Relaxed surfaces of Sn6Li7Pt2Ag9 (Pmm2)

Miller indices refer to the conventional cell with roughly a = 4.6 Å, b = 4.6 Å, c = 19.6 Å. A slab's termination, or an adsorbate's site, needn't be the most stable one. Unless it was free, the lattice is the bulk crystal's, which may come from another functional.

A (103) slab (27 Ag, 21 Li, 6 Pt and 18 Sn atoms), relaxed in RPBE with the first 36 atoms held:
72
Lattice="4.6873 0 0 0 24.7744 0 0 0 25.2142" pbc="T T F"
Ag 2.344 1.174 6.236
Li 0 22.147 6.177
Ag 0 5.302 6.379
Ag 2.344 9.586 6.43
Ag 0 13.853 6.509
Ag 2.344 18.066 6.515
Sn 0 2.484 6.931
Sn 2.344 6.804 6.943
Sn 0 11.051 7.003
Sn 2.344 15.298 7.097
Sn 2.344 23.288 7.082
Sn 0 19.53 7.185
Ag 2.344 4.015 7.785
Pt 0 24.616 7.825
Ag 0 8.246 7.873
Ag 2.344 12.465 7.904
Ag 0 16.743 8.038
Pt 2.344 20.694 8.008
Li 2.344 1.258 8.926
Li 0 5.498 9.045
Li 0 22.05 8.983
Li 2.344 9.725 9.105
Li 0 13.93 9.178
Li 2.344 18.071 9.184
Ag 0 2.679 9.805
Ag 2.344 23.36 9.83
Ag 2.344 6.927 9.888
Ag 0 11.163 9.961
Ag 2.344 15.376 10.018
Li 0 19.481 10.002
Sn 0 24.661 10.724
Sn 2.344 4.138 10.809
Sn 2.344 20.699 10.839
Sn 0 8.372 10.881
Sn 2.344 12.604 10.951
Sn 0 16.85 11.032
Ag 2.344 1.393 11.946
Pt 0 21.99 11.871
Ag 0 5.624 12.036
Pt 2.344 18.096 11.98
Ag 2.344 9.824 12.091
Ag 0 14.061 12.133
Li 2.344 23.348 12.629
Li 0 2.839 12.677
Li 0 19.417 12.711
Li 2.344 7.05 12.78
Li 0 11.272 12.842
Li 2.344 15.488 12.797
Ag 0 0.038 13.588
Ag 2.344 4.289 13.676
Ag 2.344 20.737 13.665
Ag 0 8.514 13.758
Ag 2.344 12.777 13.827
Li 0 16.791 13.851
Sn 0 22.061 14.776
Sn 2.344 1.474 14.906
Sn 2.344 18.079 14.856
Sn 0 5.731 15.022
Sn 2.344 9.969 15.07
Sn 0 14.185 15.185
Pt 0 19.376 15.28
Pt 2.344 15.475 15.372
Ag 0 2.943 15.482
Ag 2.344 23.475 15.484
Ag 2.344 7.187 15.619
Ag 0 11.423 15.698
Li 0 0.113 16.302
Li 2.344 4.355 16.391
Li 2.344 20.605 16.357
Li 0 8.59 16.486
Li 0 16.89 16.46
Li 2.344 12.936 16.561

A (103) slab (27 Ag, 21 Li, 6 Pt and 18 Sn atoms), relaxed in RPBE with the first 36 atoms held:
72
Lattice="4.6873 0 0 0 24.7744 0 0 0 25.2142" pbc="T T F"
Li 2.344 12.932 6.16
Li 0 16.889 6.241
Li 2.344 4.381 6.345
Li 0 8.594 6.257
Li 0 0.136 6.43
Li 2.344 20.628 6.359
Ag 0 11.416 7.025
Ag 2.344 7.191 7.101
Ag 0 2.958 7.208
Ag 2.344 23.498 7.236
Pt 2.344 15.483 7.295
Pt 0 19.385 7.412
Sn 0 14.184 7.555
Sn 2.344 9.969 7.74
Sn 0 5.741 7.786
Sn 2.344 1.498 7.897
Sn 2.344 18.086 7.867
Sn 0 22.071 7.969
Li 0 16.787 8.848
Ag 2.344 12.778 8.889
Ag 0 8.532 8.974
Ag 0 0.048 9.134
Ag 2.344 4.311 9.055
Ag 2.344 20.743 9.051
Li 0 11.278 9.835
Li 2.344 15.451 9.805
Li 2.344 7.051 9.902
Li 0 19.41 9.922
Li 0 2.827 9.968
Li 2.344 23.366 10.041
Ag 0 14.082 10.746
Ag 2.344 9.81 10.845
Pt 2.344 18.09 10.83
Ag 0 5.605 10.897
Ag 2.344 1.375 10.966
Pt 0 21.985 10.99
Sn 0 16.859 11.718
Sn 2.344 12.584 11.839
Sn 0 8.389 11.924
Sn 2.344 20.673 11.907
Sn 2.344 4.153 12.019
Sn 0 24.683 12.121
Ag 2.344 15.366 12.677
Li 0 19.482 12.696
Ag 2.344 23.331 12.727
Ag 0 11.171 12.818
Ag 0 2.705 12.899
Ag 2.344 6.946 12.862
Li 2.344 18.061 13.541
Li 2.344 9.733 13.642
Li 0 13.946 13.552
Li 0 5.517 13.704
Li 0 22.058 13.734
Li 2.344 1.247 13.8
Ag 0 16.751 14.706
Pt 2.344 20.682 14.72
Ag 0 8.267 14.924
Ag 2.344 12.464 14.872
Ag 2.344 4.013 15.031
Pt 0 24.636 14.984
Sn 0 19.538 15.541
Sn 2.344 23.286 15.535
Sn 2.344 15.307 15.604
Sn 0 2.501 15.813
Sn 2.344 6.821 15.808
Sn 0 11.072 15.782
Ag 0 13.881 16.225
Ag 2.344 18.07 16.21
Ag 2.344 9.606 16.327
Ag 0 5.325 16.374
Ag 2.344 1.159 16.476
Li 0 22.171 16.53

A (103) slab with H added as an adsorbate (54 Ag, 1 H, 42 Li, 12 Pt and 36 Sn atoms), relaxed in RPBE with the first 72 atoms held:
145
Lattice="9.3747 0 0 0 24.7744 0 0 0 25.2142" pbc="T T F"
Ag 2.344 1.174 6.236
Ag 7.031 1.174 6.236
Li 0 22.147 6.177
Li 4.687 22.147 6.177
Ag 0 5.302 6.379
Ag 4.687 5.302 6.379
Ag 2.344 9.586 6.43
Ag 7.031 9.586 6.43
Ag 0 13.853 6.509
Ag 4.687 13.853 6.509
Ag 2.344 18.066 6.515
Ag 7.031 18.066 6.515
Sn 0 2.484 6.931
Sn 4.687 2.484 6.931
Sn 2.344 6.804 6.943
Sn 7.031 6.804 6.943
Sn 0 11.051 7.003
Sn 4.687 11.051 7.003
Sn 2.344 15.298 7.097
Sn 7.031 15.298 7.097
Sn 2.344 23.288 7.082
Sn 7.031 23.288 7.082
Sn 0 19.53 7.185
Sn 4.687 19.53 7.185
Ag 2.344 4.015 7.785
Ag 7.031 4.015 7.785
Pt 0 24.616 7.825
Pt 4.687 24.616 7.825
Ag 0 8.246 7.873
Ag 4.687 8.246 7.873
Ag 2.344 12.465 7.904
Ag 7.031 12.465 7.904
Ag 0 16.743 8.038
Ag 4.687 16.743 8.038
Pt 2.344 20.694 8.008
Pt 7.031 20.694 8.008
Li 2.344 1.258 8.926
Li 7.031 1.258 8.926
Li 0 5.498 9.045
Li 4.687 5.498 9.045
Li 0 22.05 8.983
Li 4.687 22.05 8.983
Li 2.344 9.725 9.105
Li 7.031 9.725 9.105
Li 0 13.93 9.178
Li 4.687 13.93 9.178
Li 2.344 18.071 9.184
Li 7.031 18.071 9.184
Ag 0 2.679 9.805
Ag 4.687 2.679 9.805
Ag 2.344 23.36 9.83
Ag 7.031 23.36 9.83
Ag 2.344 6.927 9.888
Ag 7.031 6.927 9.888
Ag 0 11.163 9.961
Ag 4.687 11.163 9.961
Ag 2.344 15.376 10.018
Ag 7.031 15.376 10.018
Li 0 19.481 10.002
Li 4.687 19.481 10.002
Sn 0 24.661 10.724
Sn 4.687 24.661 10.724
Sn 2.344 4.138 10.809
Sn 7.031 4.138 10.809
Sn 2.344 20.699 10.839
Sn 7.031 20.699 10.839
Sn 0 8.372 10.881
Sn 4.687 8.372 10.881
Sn 2.344 12.604 10.951
Sn 7.031 12.604 10.951
Sn 0 16.85 11.032
Sn 4.687 16.85 11.032
Pt 2.343 18.095 11.922
Pt 0 22.01 11.877
Pt 4.687 22.007 11.88
Ag 2.344 1.395 11.961
Ag 7.031 1.391 11.958
Ag 4.688 5.618 12.043
Ag 9.373 5.619 12.043
Pt 7.033 18.093 12.022
Ag 2.339 9.802 12.069
Ag 7.03 9.836 12.106
Ag 0.014 14.07 12.11
Ag 4.669 14.071 12.117
Li 7.031 23.345 12.646
Li 2.343 23.364 12.639
Li 4.691 2.838 12.672
Li 9.371 2.839 12.671
Li 0.012 19.42 12.689
Li 4.677 19.415 12.695
Li 2.342 7.045 12.772
Li 7.03 7.067 12.765
Li 4.659 11.286 12.837
Li 7.031 15.469 12.77
Li 0.016 11.299 12.85
Li 2.339 15.532 12.898
Ag 4.69 0.043 13.592
Ag 9.37 0.044 13.592
Ag 2.343 4.287 13.678
Ag 7.031 4.308 13.678
Ag 7.032 20.71 13.667
Ag 2.346 20.76 13.676
Ag -0.001 8.532 13.757
Ag 4.681 8.527 13.756
Ag 7.001 12.797 13.808
Ag 2.35 12.914 13.853
Li 4.769 16.805 13.861
Li 9.284 16.821 13.854
Sn 2.349 18.042 14.749
Sn 4.697 22.067 14.798
Sn 9.368 22.066 14.794
Sn 2.344 1.478 14.918
Sn 7.03 1.492 14.92
Sn 7.031 18.085 14.947
Sn 0.005 5.754 15.019
Sn 4.679 5.753 15.02
Sn 2.338 10.022 15.034
Sn 7.027 9.993 15.071
Sn 0.015 14.205 15.162
Sn 4.661 14.225 15.22
Pt 7.033 15.466 15.334
Pt 0.028 19.374 15.252
Pt 4.666 19.378 15.264
Ag 0.004 2.96 15.471
Ag 4.682 2.959 15.475
Ag 2.344 23.48 15.502
Ag 7.033 23.494 15.509
Ag 2.343 7.23 15.587
Ag 7.029 7.204 15.586
Ag 9.365 11.449 15.68
Ag 4.684 11.455 15.659
Pt 2.338 15.487 15.738
Li 0.001 0.122 16.308
Li 4.687 0.121 16.308
Li 2.342 4.384 16.385
Li 7.031 4.368 16.383
Li 2.343 20.563 16.353
Li 7.035 20.652 16.36
Li 4.685 8.636 16.469
Li 9.372 8.63 16.47
Li 7.03 12.931 16.531
Li 0.091 16.888 16.524
Li 4.605 16.909 16.525
Li 2.33 12.921 16.631
H 2.041 16.115 17.211

A (103) slab with H added as an adsorbate (54 Ag, 1 H, 42 Li, 12 Pt and 36 Sn atoms), relaxed in RPBE with the first 72 atoms held:
145
Lattice="9.3747 0 0 0 24.7744 0 0 0 25.2142" pbc="T T F"
Ag 2.344 1.174 6.236
Ag 7.031 1.174 6.236
Li 0 22.147 6.177
Li 4.687 22.147 6.177
Ag 0 5.302 6.379
Ag 4.687 5.302 6.379
Ag 2.344 9.586 6.43
Ag 7.031 9.586 6.43
Ag 0 13.853 6.509
Ag 4.687 13.853 6.509
Ag 2.344 18.066 6.515
Ag 7.031 18.066 6.515
Sn 0 2.484 6.931
Sn 4.687 2.484 6.931
Sn 2.344 6.804 6.943
Sn 7.031 6.804 6.943
Sn 0 11.051 7.003
Sn 4.687 11.051 7.003
Sn 2.344 15.298 7.097
Sn 7.031 15.298 7.097
Sn 2.344 23.288 7.082
Sn 7.031 23.288 7.082
Sn 0 19.53 7.185
Sn 4.687 19.53 7.185
Ag 2.344 4.015 7.785
Ag 7.031 4.015 7.785
Pt 0 24.616 7.825
Pt 4.687 24.616 7.825
Ag 0 8.246 7.873
Ag 4.687 8.246 7.873
Ag 2.344 12.465 7.904
Ag 7.031 12.465 7.904
Ag 0 16.743 8.038
Ag 4.687 16.743 8.038
Pt 2.344 20.694 8.008
Pt 7.031 20.694 8.008
Li 2.344 1.258 8.926
Li 7.031 1.258 8.926
Li 0 5.498 9.045
Li 4.687 5.498 9.045
Li 0 22.05 8.983
Li 4.687 22.05 8.983
Li 2.344 9.725 9.105
Li 7.031 9.725 9.105
Li 0 13.93 9.178
Li 4.687 13.93 9.178
Li 2.344 18.071 9.184
Li 7.031 18.071 9.184
Ag 0 2.679 9.805
Ag 4.687 2.679 9.805
Ag 2.344 23.36 9.83
Ag 7.031 23.36 9.83
Ag 2.344 6.927 9.888
Ag 7.031 6.927 9.888
Ag 0 11.163 9.961
Ag 4.687 11.163 9.961
Ag 2.344 15.376 10.018
Ag 7.031 15.376 10.018
Li 0 19.481 10.002
Li 4.687 19.481 10.002
Sn 0 24.661 10.724
Sn 4.687 24.661 10.724
Sn 2.344 4.138 10.809
Sn 7.031 4.138 10.809
Sn 2.344 20.699 10.839
Sn 7.031 20.699 10.839
Sn 0 8.372 10.881
Sn 4.687 8.372 10.881
Sn 2.344 12.604 10.951
Sn 7.031 12.604 10.951
Sn 0 16.85 11.032
Sn 4.687 16.85 11.032
Pt 0.001 22.005 11.878
Pt 4.684 22.004 11.879
Ag 2.339 1.398 11.967
Ag 7.028 1.394 11.953
Ag 0.02 5.631 11.98
Ag 4.655 5.645 12.042
Ag 2.341 9.777 11.979
Pt 2.344 18.097 11.977
Pt 7.031 18.101 11.977
Ag 7.046 9.829 12.135
Ag 0.004 14.057 12.148
Ag 4.688 14.057 12.142
Li 2.34 23.36 12.645
Li 7.03 23.353 12.638
Li 4.696 2.849 12.654
Li 9.356 2.866 12.657
Li 7.044 7.047 12.734
Li 0.002 19.407 12.705
Li 4.688 19.409 12.704
Li 0.032 11.266 12.827
Li 4.664 11.26 12.821
Li 2.348 15.484 12.797
Li 7.031 15.489 12.796
Li 2.334 7.081 13.032
Ag 4.684 0.05 13.59
Ag 9.369 0.062 13.59
Ag 2.352 4.248 13.683
Ag 7.025 4.335 13.686
Ag 2.345 20.736 13.671
Ag 7.033 20.728 13.672
Ag 4.744 8.515 13.781
Ag 9.337 8.543 13.846
Ag 2.353 12.766 13.833
Ag 7.038 12.773 13.808
Li 4.689 16.786 13.847
Li 0.008 16.775 13.85
Sn 2.347 18.073 14.845
Sn 7.036 18.06 14.849
Sn 0 22.071 14.786
Sn 4.689 22.067 14.789
Sn 2.344 1.468 14.933
Sn 7.023 1.488 14.91
Sn 0.047 5.749 14.901
Sn 2.37 9.916 14.88
Sn 4.65 5.777 15.002
Sn 7.046 9.994 15.138
Sn 0.015 14.17 15.213
Sn 4.695 14.188 15.201
Pt 0.001 19.386 15.274
Pt 4.695 19.383 15.274
Ag 4.686 2.973 15.437
Ag 9.368 2.958 15.436
Pt 2.35 15.477 15.37
Pt 7.047 15.456 15.368
Ag 7.063 7.187 15.541
Ag 2.344 23.474 15.512
Ag 7.03 23.489 15.49
Ag 0.065 11.39 15.648
Ag 4.66 11.419 15.642
Ag 2.389 7.131 16.044
Li 4.689 0.124 16.305
Li 9.37 0.121 16.303
Li 2.326 4.332 16.414
Li 7.042 4.385 16.363
Li 2.346 20.604 16.363
Li 7.036 20.601 16.361
Li 4.675 8.618 16.524
Li 7.043 12.879 16.538
Li 0.005 16.88 16.453
Li 4.695 16.884 16.453
Li 2.361 12.933 16.553
Li 0.198 8.503 16.683
H 1.724 7.663 17.578

A (103) slab with S added as an adsorbate (54 Ag, 42 Li, 12 Pt, 1 S and 36 Sn atoms), relaxed in RPBE with the first 72 atoms held:
145
Lattice="9.3747 0 0 0 24.7744 0 0 0 25.2142" pbc="T T F"
Ag 2.344 1.174 6.236
Ag 7.031 1.174 6.236
Li 0 22.147 6.177
Li 4.687 22.147 6.177
Ag 0 5.302 6.379
Ag 4.687 5.302 6.379
Ag 2.344 9.586 6.43
Ag 7.031 9.586 6.43
Ag 0 13.853 6.509
Ag 4.687 13.853 6.509
Ag 2.344 18.066 6.515
Ag 7.031 18.066 6.515
Sn 0 2.484 6.931
Sn 4.687 2.484 6.931
Sn 2.344 6.804 6.943
Sn 7.031 6.804 6.943
Sn 0 11.051 7.003
Sn 4.687 11.051 7.003
Sn 2.344 15.298 7.097
Sn 7.031 15.298 7.097
Sn 2.344 23.288 7.082
Sn 7.031 23.288 7.082
Sn 0 19.53 7.185
Sn 4.687 19.53 7.185
Ag 2.344 4.015 7.785
Ag 7.031 4.015 7.785
Pt 0 24.616 7.825
Pt 4.687 24.616 7.825
Ag 0 8.246 7.873
Ag 4.687 8.246 7.873
Ag 2.344 12.465 7.904
Ag 7.031 12.465 7.904
Ag 0 16.743 8.038
Ag 4.687 16.743 8.038
Pt 2.344 20.694 8.008
Pt 7.031 20.694 8.008
Li 2.344 1.258 8.926
Li 7.031 1.258 8.926
Li 0 5.498 9.045
Li 4.687 5.498 9.045
Li 0 22.05 8.983
Li 4.687 22.05 8.983
Li 2.344 9.725 9.105
Li 7.031 9.725 9.105
Li 0 13.93 9.178
Li 4.687 13.93 9.178
Li 2.344 18.071 9.184
Li 7.031 18.071 9.184
Ag 0 2.679 9.805
Ag 4.687 2.679 9.805
Ag 2.344 23.36 9.83
Ag 7.031 23.36 9.83
Ag 2.344 6.927 9.888
Ag 7.031 6.927 9.888
Ag 0 11.163 9.961
Ag 4.687 11.163 9.961
Ag 2.344 15.376 10.018
Ag 7.031 15.376 10.018
Li 0 19.481 10.002
Li 4.687 19.481 10.002
Sn 0 24.661 10.724
Sn 4.687 24.661 10.724
Sn 2.344 4.138 10.809
Sn 7.031 4.138 10.809
Sn 2.344 20.699 10.839
Sn 7.031 20.699 10.839
Sn 0 8.372 10.881
Sn 4.687 8.372 10.881
Sn 2.344 12.604 10.951
Sn 7.031 12.604 10.951
Sn 0 16.85 11.032
Sn 4.687 16.85 11.032
Ag 2.344 1.381 11.919
Ag 4.701 5.597 11.934
Ag 9.361 5.597 11.934
Pt 0.001 21.999 11.873
Pt 4.686 21.999 11.873
Ag 7.031 1.417 11.998
Ag 2.344 9.817 11.967
Pt 2.344 18.106 11.973
Pt 7.031 18.105 11.976
Ag 7.031 9.792 12.073
Ag -0.001 14.069 12.15
Ag 4.688 14.069 12.15
Li 2.344 23.367 12.64
Li 7.031 23.355 12.625
Li 0.053 2.859 12.703
Li 4.634 2.859 12.703
Li 2.344 7.051 12.686
Li 0.001 19.409 12.705
Li 4.687 19.409 12.705
Li 7.031 7.03 12.795
Li 0.006 11.273 12.836
Li 4.681 11.273 12.836
Li 2.344 15.516 12.792
Li 7.031 15.512 12.796
Ag 4.701 0.052 13.589
Ag 9.361 0.052 13.589
Ag 7.031 4.224 13.638
Ag 2.344 20.748 13.671
Ag 7.031 20.74 13.67
Ag 7.031 12.842 13.804
Ag 2.344 12.853 13.806
Ag 2.344 4.363 13.936
Li 4.688 16.788 13.854
Li 9.374 16.788 13.854
Ag 4.701 8.568 13.953
Ag 9.361 8.568 13.953
Sn 4.78 5.749 14.836
Sn 9.282 5.749 14.836
Sn 2.344 18.082 14.84
Sn 7.031 18.082 14.848
Sn 4.691 22.079 14.788
Sn 9.371 22.079 14.788
Sn 2.344 1.481 14.862
Sn 2.344 10.061 14.854
Sn 7.031 1.527 14.973
Sn 7.031 10.051 15.017
Sn -0.001 14.199 15.24
Sn 4.688 14.199 15.24
Ag 2.344 7.194 15.327
Pt 0.001 19.397 15.275
Pt 4.686 19.397 15.275
Pt 2.344 15.487 15.369
Pt 7.031 15.487 15.372
Ag 0.042 2.997 15.5
Ag 4.645 2.997 15.5
Ag 2.344 23.489 15.489
Ag 7.031 23.517 15.471
Ag 7.031 7.304 15.633
Ag 0.018 11.422 15.671
Ag 4.669 11.422 15.671
Li 0.017 0.139 16.302
Li 4.67 0.139 16.302
Li 7.031 4.433 16.355
Li 2.344 20.617 16.365
Li 7.031 20.627 16.361
Li 2.344 12.931 16.55
Li 7.031 12.924 16.545
Li 0.003 16.904 16.459
Li 4.685 16.904 16.459
Li 2.344 5.093 16.978
Li 0.511 8.285 16.989
Li 4.177 8.285 16.989
S 2.344 7.207 17.956

A (103) slab with S added as an adsorbate (54 Ag, 42 Li, 12 Pt, 1 S and 36 Sn atoms), relaxed in RPBE with the first 72 atoms held:
145
Lattice="9.3747 0 0 0 24.7744 0 0 0 25.2142" pbc="T T F"
Ag 2.344 1.174 6.236
Ag 7.031 1.174 6.236
Li 0 22.147 6.177
Li 4.687 22.147 6.177
Ag 0 5.302 6.379
Ag 4.687 5.302 6.379
Ag 2.344 9.586 6.43
Ag 7.031 9.586 6.43
Ag 0 13.853 6.509
Ag 4.687 13.853 6.509
Ag 2.344 18.066 6.515
Ag 7.031 18.066 6.515
Sn 0 2.484 6.931
Sn 4.687 2.484 6.931
Sn 2.344 6.804 6.943
Sn 7.031 6.804 6.943
Sn 0 11.051 7.003
Sn 4.687 11.051 7.003
Sn 2.344 15.298 7.097
Sn 7.031 15.298 7.097
Sn 2.344 23.288 7.082
Sn 7.031 23.288 7.082
Sn 0 19.53 7.185
Sn 4.687 19.53 7.185
Ag 2.344 4.015 7.785
Ag 7.031 4.015 7.785
Pt 0 24.616 7.825
Pt 4.687 24.616 7.825
Ag 0 8.246 7.873
Ag 4.687 8.246 7.873
Ag 2.344 12.465 7.904
Ag 7.031 12.465 7.904
Ag 0 16.743 8.038
Ag 4.687 16.743 8.038
Pt 2.344 20.694 8.008
Pt 7.031 20.694 8.008
Li 2.344 1.258 8.926
Li 7.031 1.258 8.926
Li 0 5.498 9.045
Li 4.687 5.498 9.045
Li 0 22.05 8.983
Li 4.687 22.05 8.983
Li 2.344 9.725 9.105
Li 7.031 9.725 9.105
Li 0 13.93 9.178
Li 4.687 13.93 9.178
Li 2.344 18.071 9.184
Li 7.031 18.071 9.184
Ag 0 2.679 9.805
Ag 4.687 2.679 9.805
Ag 2.344 23.36 9.83
Ag 7.031 23.36 9.83
Ag 2.344 6.927 9.888
Ag 7.031 6.927 9.888
Ag 0 11.163 9.961
Ag 4.687 11.163 9.961
Ag 2.344 15.376 10.018
Ag 7.031 15.376 10.018
Li 0 19.481 10.002
Li 4.687 19.481 10.002
Sn 0 24.661 10.724
Sn 4.687 24.661 10.724
Sn 2.344 4.138 10.809
Sn 7.031 4.138 10.809
Sn 2.344 20.699 10.839
Sn 7.031 20.699 10.839
Sn 0 8.372 10.881
Sn 4.687 8.372 10.881
Sn 2.344 12.604 10.951
Sn 7.031 12.604 10.951
Sn 0 16.85 11.032
Sn 4.687 16.85 11.032
Pt 0.011 22.001 11.612
Ag 2.34 1.385 11.946
Pt 4.675 22.019 11.887
Ag 7.069 1.399 12.009
Ag 4.684 5.604 12.042
Pt 2.332 18.114 11.983
Pt 7.032 18.11 11.993
Ag 0.005 5.617 12.052
Ag 2.342 9.801 12.091
Ag 7.029 9.805 12.085
Ag 4.68 14.057 12.142
Ag 9.366 14.053 12.14
Li 9.341 19.46 12.627
Li 7.053 23.334 12.576
Li 0.018 2.845 12.655
Li 4.688 2.816 12.659
Li 4.694 19.418 12.701
Li 2.351 7.023 12.777
Li 7.024 7.035 12.762
Li 4.683 11.267 12.843
Li 2.329 15.501 12.804
Li 7.015 15.493 12.801
Li 2.343 23.388 12.754
Li 9.372 11.257 12.852
Ag 4.75 0.054 13.582
Ag 2.359 4.229 13.692
Ag 7.034 4.266 13.674
Ag 2.384 20.697 13.734
Ag 9.37 0.168 13.812
Ag 0.003 8.476 13.76
Ag 4.686 8.505 13.757
Ag 2.338 12.797 13.821
Ag 7.024 12.794 13.824
Li 9.311 16.83 13.834
Li 4.685 16.833 13.856
Ag 6.925 20.747 13.858
Sn 0.01 22.096 14.364
Sn 4.618 22.093 14.777
Sn 2.399 1.382 14.89
Sn 2.304 18.067 14.873
Sn 7.003 18.138 14.929
Sn 7.032 1.466 15.008
Sn 0.017 5.693 15.027
Sn 4.69 5.734 15.019
Sn 7.038 9.978 15.047
Sn 2.339 9.989 15.052
Sn 4.69 14.204 15.189
Sn 9.356 14.217 15.181
Pt 9.371 19.441 15.168
Pt 4.61 19.365 15.257
Ag 7.039 23.427 15.342
Ag 0.056 2.881 15.443
Pt 2.337 15.472 15.379
Pt 7.021 15.525 15.38
Ag 4.679 2.942 15.464
Ag 2.341 7.199 15.596
Ag 7.049 7.18 15.577
Ag 4.694 11.435 15.671
Ag 9.369 11.452 15.683
Ag 2.338 23.432 15.797
Li 4.719 0.077 16.338
Li 7.046 4.335 16.384
Li 2.359 4.361 16.398
Li 9.355 16.907 16.447
Li 0.004 8.622 16.473
Li 4.695 8.607 16.469
Li 4.659 16.878 16.477
Li 2.342 12.933 16.552
Li 7.024 12.957 16.557
Li 2.118 20.747 16.654
Li 9.347 24.383 16.777
Li 8.661 21.229 17.03
S 1.038 22.562 17.832

A (103) slab with S added as an adsorbate (54 Ag, 42 Li, 12 Pt, 1 S and 36 Sn atoms), relaxed in RPBE with the first 72 atoms held:
145
Lattice="9.3747 0 0 0 24.7744 0 0 0 25.2142" pbc="T T F"
Li 2.344 12.932 6.16
Li 7.031 12.932 6.16
Li 0 16.889 6.241
Li 4.687 16.889 6.241
Li 2.344 4.381 6.345
Li 7.031 4.381 6.345
Li 0 8.594 6.257
Li 4.687 8.594 6.257
Li 0 0.136 6.43
Li 4.687 0.136 6.43
Li 2.344 20.628 6.359
Li 7.031 20.628 6.359
Ag 0 11.416 7.025
Ag 4.687 11.416 7.025
Ag 2.344 7.191 7.101
Ag 7.031 7.191 7.101
Ag 0 2.958 7.208
Ag 4.687 2.958 7.208
Ag 2.344 23.498 7.236
Ag 7.031 23.498 7.236
Pt 2.344 15.483 7.295
Pt 7.031 15.483 7.295
Pt 0 19.385 7.412
Pt 4.687 19.385 7.412
Sn 0 14.184 7.555
Sn 4.687 14.184 7.555
Sn 2.344 9.969 7.74
Sn 7.031 9.969 7.74
Sn 0 5.741 7.786
Sn 4.687 5.741 7.786
Sn 2.344 1.498 7.897
Sn 7.031 1.498 7.897
Sn 2.344 18.086 7.867
Sn 7.031 18.086 7.867
Sn 0 22.071 7.969
Sn 4.687 22.071 7.969
Li 0 16.787 8.848
Li 4.687 16.787 8.848
Ag 2.344 12.778 8.889
Ag 7.031 12.778 8.889
Ag 0 8.532 8.974
Ag 4.687 8.532 8.974
Ag 0 0.048 9.134
Ag 4.687 0.048 9.134
Ag 2.344 4.311 9.055
Ag 7.031 4.311 9.055
Ag 2.344 20.743 9.051
Ag 7.031 20.743 9.051
Li 0 11.278 9.835
Li 4.687 11.278 9.835
Li 2.344 15.451 9.805
Li 7.031 15.451 9.805
Li 2.344 7.051 9.902
Li 7.031 7.051 9.902
Li 0 19.41 9.922
Li 4.687 19.41 9.922
Li 0 2.827 9.968
Li 4.687 2.827 9.968
Li 2.344 23.366 10.041
Li 7.031 23.366 10.041
Ag 0 14.082 10.746
Ag 4.687 14.082 10.746
Ag 2.344 9.81 10.845
Ag 7.031 9.81 10.845
Pt 2.344 18.09 10.83
Pt 7.031 18.09 10.83
Ag 0 5.605 10.897
Ag 4.687 5.605 10.897
Ag 2.344 1.375 10.966
Ag 7.031 1.375 10.966
Pt 0 21.985 10.99
Pt 4.687 21.985 10.99
Sn 0.004 16.89 11.749
Sn 4.684 16.89 11.749
Sn 2.344 12.588 11.831
Sn 7.031 12.588 11.855
Sn 2.344 20.653 11.891
Sn 7.031 20.697 11.875
Sn 7.031 4.19 12.005
Sn 4.769 8.347 11.998
Sn 9.293 8.347 11.998
Sn 4.733 24.614 12.043
Sn 9.329 24.614 12.043
Sn 2.344 4.111 12.063
Ag 2.344 15.351 12.636
Ag 7.031 15.352 12.626
Ag 2.344 6.972 12.678
Ag 0.014 11.162 12.731
Ag 4.673 11.162 12.731
Ag 2.344 23.356 12.731
Ag 4.701 2.642 12.849
Ag 9.361 2.642 12.849
Li 4.705 19.517 12.806
Li 9.357 19.517 12.806
Ag 7.031 23.323 13.022
Ag 7.031 6.893 13.37
Li 4.689 13.96 13.545
Li 9.373 13.96 13.545
Li 2.344 18.018 13.532
Li 7.031 18.005 13.513
Li 2.344 9.694 13.634
Li 0.077 5.445 13.695
Li 4.61 5.445 13.695
Li 7.031 9.768 13.651
Li 7.031 1.286 13.812
Li 0.015 22.052 13.836
Li 4.672 22.052 13.836
Li 2.344 1.213 13.884
Pt 2.344 20.629 14.625
Pt 7.031 20.596 14.614
Ag 0.002 16.817 14.77
Ag 4.685 16.817 14.77
Pt 4.725 24.602 14.85
Pt 9.337 24.602 14.85
Ag 2.344 12.469 14.874
Ag 7.031 12.455 14.932
Ag 7.031 4.174 14.962
Ag 4.8 8.128 15.072
Ag 9.262 8.128 15.072
Ag 2.344 3.861 15.155
Sn 2.344 6.724 15.586
Sn 2.344 15.327 15.576
Sn 7.031 15.318 15.567
Sn 2.344 23.197 15.603
Sn 0.024 11.004 15.667
Sn 4.663 11.004 15.667
Sn 0.014 19.727 15.681
Sn 4.673 19.727 15.681
Sn 4.773 2.432 15.759
Sn 9.289 2.432 15.759
Sn 7.031 23.029 15.819
Ag 0.004 13.858 16.197
Ag 4.684 13.858 16.197
Ag 2.344 18.115 16.206
Ag 7.031 18.113 16.165
Ag 2.344 9.493 16.29
Ag 7.031 9.621 16.343
Ag 0.025 5.273 16.372
Ag 4.662 5.273 16.372
Ag 7.031 0.962 16.536
Sn 7.031 6.781 16.497
Ag 2.344 1.278 16.676
Li 0.156 24.252 17.492
Li 4.531 24.252 17.492
S 2.344 23.839 18.141
